Crystal record: Nb8Au (I4/mmm)

The starting structure is a guess, made by putting other elements into another crystal's structure, and relaxing or resizing it with learned potentials.

Method
Our DFT code relaxed the cell in r2SCAN, with our DFT code's soft PAW datasets, plane waves to 500 eV, Gaussian smearing of 0.1 eV. That geometry also served for the hybrid HSE06 (our DFT code). A copy was also relaxed with PBEsol (our DFT code) and the machine-learned potential PET-MAD-S 1.6.

Computing times, on virtual CPUs of a shared AMD EPYC server
Method | k-points | One run
r2SCAN (our DFT code) | 10×10×10 | 1.7 min on 1 CPU
r2SCAN (VASP) | 10×10×10 | not given
PBEsol (our DFT code) | 10×10×10 | 60 s on 1 CPU
r2SCAN+SOC (our DFT code) | 10×10×10 | 80 s on 4 CPUs
HSE06 (our DFT code) | 10×10×10 | 68 s on 16 CPUs
PET-MAD-S 1.6 | n/a | under 1 s on 1 CPU
One run is the wall time to compute the 9-atom cell from scratch, at fixed geometry with those k-points, plus any analysis of its bands, orbitals and charges, which differs between methods.

HSE06 tends to make a metal's bands too wide and its moments too large, so a GGA is often nearer to measurement. The density of states is a broadened average over interpolated bands, and can be 20% or more from the value at the Fermi level itself.

Structure
data_Nb8Au
_symmetry_space_group_name_H-M 'I4/mmm'
_symmetry_Int_Tables_number 139
_cell_length_a 9.738
_cell_length_b 9.738
_cell_length_c 3.404
_cell_angle_alpha 90
_cell_angle_beta 90
_cell_angle_gamma 90
loop_
_atom_site_label
_atom_site_fract_x
_atom_site_fract_y
_atom_site_fract_z
Nb1 0.3311 0.3311 0
Nb2 0 0.3317 0
Au1 0 0 0

Properties
Property | Method and value
Formation energy (eV/atom) | r2SCAN gives −0.072, PBEsol gives −0.065, PET-MAD-S 1.6 gives −0.064
Volume per atom (Å³) | r2SCAN gives 17.93, PBEsol gives 17.47, PET-MAD-S 1.6 gives 18.10
Bulk modulus (GPa) | PBEsol gives 190, PET-MAD-S 1.6 gives 141
Density of states at E_F (states/eV per atom) | r2SCAN gives 0.84, HSE06 gives 0.71, PBEsol gives 0.86
Shear modulus (GPa) | PBEsol gives 53, PET-MAD-S 1.6 gives 37
Debye temperature from elasticity (K) | PBEsol gives 300, PET-MAD-S 1.6 gives 253

It has no band gap in r2SCAN, and the states at the Fermi level are mainly Nb d. It has none in HSE06 either.

Stability
At 0 K, PBEsol finds no imaginary vibration at the zone centre.